Relaxed surfaces of Cu2CdSiTe2Se2 (C2)

Miller indices refer to the conventional cell with roughly a = 12.7 Å, b = 5.9 Å, c = 5.9 Å, beta = 116.6°. A slab's termination, or an adsorbate's site, needn't be the most stable one. Unless it was free, the lattice is the bulk crystal's, which may come from another functional.

A (11-2) slab (4 Cd, 8 Cu, 8 Se, 4 Si and 8 Te atoms), relaxed in r2SCAN+rVV10 with the first 12 atoms held:
32
Lattice="6.9832 0 0 0.4302 10.9629 0 0 0 24.2853" pbc="T T F"
Te 1.036 3.01 10.225
Cd 3.667 3.951 10.538
Se 2.751 10.174 10.72
Cu 5.021 10.914 11.074
Se 3.783 6.387 11.622
Si 6.021 6.901 11.929
Te 4.834 2.152 12.356
Cu 0.185 3.162 12.633
Te 5.938 9.272 12.808
Cd 1.586 10.213 13.121
Se 0.239 5.473 13.303
Cu 2.51 6.214 13.657
Te 2.43 0.373 7.199
Te 3.186 8.474 7.343
Se 4.38 4.054 8.009
Cu 4.329 1.751 8.103
Cd 5.52 8.599 8.744
Se 5.87 0.156 9.007
Cu 6.355 4.47 9.065
Si 1.119 0.629 9.385
Te 0.333 6.773 9.736
Cu 2.793 7.899 9.865
Se 1.249 1.711 14.214
Si 3.535 2.179 14.543
Te 2.701 8.408 14.985
Cu 5.151 9.474 15.299
Cd 5.645 5.897 15.359
Te 3.268 4.515 15.517
Cu 6.741 0.548 15.687
Se 4.453 0.806 16.101
Si 0.723 9.418 16.276
Se 6.127 7.931 16.947

A (22-1) slab (4 Cd, 8 Cu, 8 Se, 4 Si and 8 Te atoms), relaxed in r2SCAN+rVV10 with the first 13 atoms held:
32
Lattice="6.9832 0 0 0.3094 11.0125 0 0 0 24.0756" pbc="T T F"
Cu 2.266 0.165 10.321
Cd 1.156 3.997 10.849
Te 7.224 10.266 10.835
Te 5.508 3.108 11.289
Cu 6.982 7.8 11.473
Se 4.711 7.025 11.742
Si 5.591 0.805 12.333
Se 3.352 0.223 12.476
Cu 4.657 4.911 12.893
Te 2.322 3.999 13.407
Cd 3.546 8.742 13.42
Te 0.916 7.853 13.861
Cu 2.08 1.533 14.045
Se 5.845 1.765 7.166
Si 0.521 3.145 7.893
Te 4.562 5.575 7.973
Cu 7.007 5.256 8.407
Te 3.222 9.334 8.573
Cu 4.65 3.133 8.817
Cd 5.503 10.839 8.771
Se 2.283 2.227 9.115
Si 3.569 7.077 9.707
Se 1.292 6.532 9.944
Se 6.712 0.906 14.327
Cu 6.544 9.675 14.873
Si 1.011 5.567 15.009
Se 5.664 5.071 15.115
Cd 4.757 2.516 15.388
Cu 3.966 6.528 15.941
Te 4.515 9.132 16.12
Te 2.905 0.723 16.43
Se 2.07 5.575 16.934

A (210) slab (5 Cd, 10 Cu, 10 Se, 5 Si and 10 Te atoms), relaxed in r2SCAN+rVV10 with the first 8 atoms held:
40
Lattice="5.903 0 0 0.2469 16.3796 0 0 0 22.8877" pbc="T T F"
Se 1.64 6.311 11.281
Cd 3.075 12.437 11.339
Cu 3.043 0.192 11.379
Cu 2.86 8.383 11.377
Se 1.435 10.332 11.358
Te 1.487 14.756 11.411
Si 2.952 4.413 11.497
Te 1.588 2.284 11.607
Se 1.179 5.958 6.929
Se 1.617 2.018 7.22
Te 1.729 14.486 7.155
Te 1.376 10.492 7.304
Cd 2.482 7.943 7.816
Cu 2.3 4.184 7.866
Si 2.526 0.143 7.997
Cu 2.822 12.406 8.03
Cu 0.457 6.235 9.157
Cu 6.108 14.453 9.227
Cd 5.852 2.26 9.337
Se 4.763 12.453 9.299
Se 4.576 16.373 9.334
Te 4.307 4.542 9.358
Si 5.966 10.468 9.431
Te 4.696 8.281 9.524
Se 4.529 0.31 13.318
Se 4.203 4.193 13.423
Cd 5.86 6.228 13.4
Te 4.354 8.76 13.445
Si 6.002 14.739 13.544
Cu 0.514 10.471 13.633
Te 4.724 12.54 13.641
Cu 0.046 2.329 13.69
Si 2.239 8.924 14.728
Cd 2.375 0.664 14.871
Cu 2.386 4.612 14.9
Cu 2.556 12.717 14.863
Se 1.395 14.705 15.396
Te 1.43 6.785 15.732
Se 1.572 10.785 15.759
Te 1.084 2.768 15.971

A (101) slab (5 Cd, 10 Cu, 10 Se, 5 Si and 10 Te atoms), relaxed in r2SCAN+rVV10:
40
Lattice="5.9224 0 0 0 16.1743 0 0 0 22.9008" pbc="T T F"
Te 1.778 12.016 6.797
Se 1.337 4.229 7.113
Te 1.595 0.439 7.26
Se 1.551 7.993 7.327
Cu 0.632 10.078 7.858
Cd 0.439 14.105 7.881
Cu 0.203 2.395 8.071
Si 0.726 6.082 8.175
Cu 2.481 4.433 9.198
Cu 2.598 12.482 9.157
Si 3.048 0.37 9.286
Se 4.138 2.429 9.299
Te 4.601 10.704 9.341
Se 4.139 14.491 9.337
Te 4.566 6.1 9.543
Cd 2.952 8.508 9.551
Cu 5.735 14.413 11.104
Se 1.317 12.497 11.233
Te 1.514 0.179 11.338
Cd 5.746 2.46 11.45
Si 0.067 10.547 11.45
Te 1.514 4.74 11.563
Se 1.317 8.596 11.668
Cu 5.735 6.68 11.796
Cd 2.952 12.585 13.35
Te 4.566 14.994 13.358
Se 4.138 2.49 13.602
Si 3.048 4.549 13.614
Se 4.139 6.602 13.564
Te 4.601 10.389 13.56
Cu 2.481 0.486 13.703
Cu 2.598 8.611 13.744
Si 0.726 15.011 14.725
Cu 0.203 2.524 14.83
Cd 0.439 6.988 15.02
Cu 0.632 11.016 15.042
Te 1.595 4.48 15.641
Se 1.551 13.101 15.574
Se 1.337 0.69 15.787
Te 1.778 9.078 16.103

A (110) slab (6 Cd, 12 Cu, 12 Se, 6 Si and 12 Te atoms), relaxed in r2SCAN+rVV10 with the first 22 atoms held:
48
Lattice="6.9832 0 0 -2.2019 10.7945 0 0 0 30.1208" pbc="T T F"
Se 2.582 0.65 11.78
Se 4.972 6.047 11.78
Cd 6.137 3.738 12.437
Cd 1.544 9.135 12.437
Te 1.784 4.31 13.247
Te 4.175 9.707 13.247
Cu 2.636 1.961 13.798
Cu 5.027 7.358 13.798
Te 4.97 2.518 14.685
Te 0.378 7.915 14.685
Si 6.294 0.44 15.263
Si 1.702 5.837 15.263
Se 1.55 0.883 15.666
Se 3.94 6.28 15.666
Cu 5.213 4.382 16.421
Cu 0.621 9.779 16.421
Se 0.5 4.935 17.027
Se 2.891 10.332 17.027
Cd 1.665 2.626 17.684
Cd 4.056 8.023 17.684
Te 4.296 3.197 18.494
Te -0.297 8.595 18.494
Te 3.881 0.12 7.96
Te -0.807 5.29 8.032
Cd 1.22 0.796 8.68
Te 2.737 3.698 9.122
Cu 0.276 3.314 9.202
Cu 2.354 8.895 9.235
Te 4.876 8.932 9.176
Si -0.811 6.82 9.93
Si 3.832 1.592 10.006
Se 1.391 7.272 10.547
Se 6.05 1.851 10.603
Cu 2.764 5.327 11.087
Cu -1.788 10.618 11.097
Cu 5.084 0.828 19.149
Cu 0.447 6.199 19.11
Te 2.846 6.821 19.869
Te 0.521 1.378 19.964
Si 4.322 4.855 20.465
Si -0.451 9.968 20.6
Se 1.88 10.286 20.948
Cu 1.037 3.545 21.128
Se -0.545 5.312 21.092
Cu 3.709 8.687 21.254
Cd 3.605 1.86 21.543
Se 3.059 4.16 22.304
Se -1.367 9.185 22.432

A (10-1) slab (8 Cd, 16 Cu, 16 Se, 8 Si and 16 Te atoms), relaxed in r2SCAN+rVV10:
64
Lattice="11.3161 0 0 0 11.8448 0 0 0 26.1832" pbc="T T F"
Se 0.973 10.104 7.886
Se 1.756 4.313 8.166
Si 0.933 0.476 8.433
Te 8.89 7.828 8.379
Te 9.891 1.347 8.47
Cu 2.519 2.11 8.457
Te 6.93 4.277 8.635
Cd 4.293 5.203 8.671
Se 4.205 7.86 8.677
Te 7.277 10.111 8.817
Se 4.686 1.183 8.879
Cu 2.786 9.724 9.253
Cd 10.981 8.847 9.92
Cu 2.725 0.237 10.05
Cd 11.215 3.336 9.957
Cu 8.094 6.06 10.071
Si 5.772 2.666 10.172
Si 5.609 8.752 10.211
Cu 8.599 11.788 10.209
Cu 2.196 5.129 10.323
Se 7.287 1.525 11.496
Te 3.932 10.193 11.511
Te 4.169 4.121 11.638
Se 9.571 4.636 11.635
Te 1.291 7.157 11.578
Se 6.905 7.463 11.601
Te 1.29 1.425 11.773
Se 9.832 10.447 11.795
Cd 5.569 0.2 12.946
Cu 8.345 8.915 12.871
Cu 8.468 2.956 13.01
Si 11.033 5.778 13.017
Cd 5.361 6.122 13.237
Cu 2.462 8.878 13.173
Si 11.213 11.7 13.166
Cu 2.584 2.993 13.312
Se 1.097 4.525 14.389
Te 9.639 7.347 14.411
Te 6.761 10.043 14.545
Se 1.358 10.558 14.548
Te 9.639 1.234 14.605
Se 4.024 1.54 14.582
Te 6.998 4.27 14.672
Se 3.643 7.447 14.688
Cu 8.734 11.051 15.86
Si 5.321 2.83 15.972
Cu 2.331 5.865 15.974
Si 5.158 8.588 16.011
Cu 2.836 0.137 16.112
Cu 8.205 6.159 16.133
Cd 11.03 9.259 16.226
Cd 11.265 2.924 16.263
Cu 8.144 3.802 16.93
Se 6.244 7.106 17.305
Te 3.652 4.188 17.366
Se 6.725 1.938 17.506
Te 4 10.199 17.548
Cd 6.637 11.126 17.512
Te 1.039 7.269 17.713
Cu 8.41 8.032 17.726
Te 2.04 1.906 17.804
Si 9.996 6.398 17.751
Se 9.174 10.236 18.018
Se 9.957 4.181 18.297

A (20-1) slab (6 Cd, 12 Cu, 12 Se, 6 Si and 12 Te atoms), relaxed in r2SCAN+rVV10 with the first 22 atoms held:
48
Lattice="7.0867 0 0 -2.1374 10.7612 0 0 0 29.9389" pbc="T T F"
Se 1.21 4.418 11.636
Se 3.685 9.799 11.636
Cd 5.783 3.913 12.376
Cd 1.171 9.293 12.376
Se 2.056 0.77 13.116
Se 4.531 6.15 13.116
Cu 6.872 0.091 13.538
Cu 2.26 5.472 13.538
Te 5.61 2.092 14.512
Te 0.998 7.473 14.512
Si 3.17 1.604 14.969
Si 5.644 6.984 14.969
Te 1.953 3.774 15.427
Te 4.427 9.155 15.427
Cu -0.388 3.431 16.401
Cu 2.086 8.811 16.401
Se 3.261 0.216 16.823
Se 5.736 5.596 16.823
Cd 3.222 5.091 17.563
Cd -1.39 10.471 17.563
Se 6.582 1.948 18.303
Se 1.97 7.328 18.303
Se 0.28 4.888 7.819
Se 4.609 0.033 7.888
Cd 2.661 8.366 8.39
Cu 5.468 4.264 8.911
Cu 0.501 9.971 8.99
Te 1.01 1.125 9.062
Te 3.614 6.07 9.258
Si 1.117 5.666 9.704
Si 5.824 0.529 9.829
Te -0.099 7.915 10.249
Te 4.435 2.576 10.371
Cu 1.997 2.191 11.146
Cu 4.541 7.593 11.128
Cu 4.331 1.202 18.774
Cu -0.257 6.505 18.835
Te 2.915 3.238 19.664
Te -1.457 8.623 19.659
Si 3.137 8.398 20.082
Si 0.51 2.595 20.26
Te -0.914 4.708 20.637
Cu -0.376 10.475 20.938
Te 2.108 10.51 20.855
Cu 3.667 5.107 21.076
Cd 1.097 6.234 21.339
Se 0.535 1.353 22.05
Se 3.285 7.158 22.089
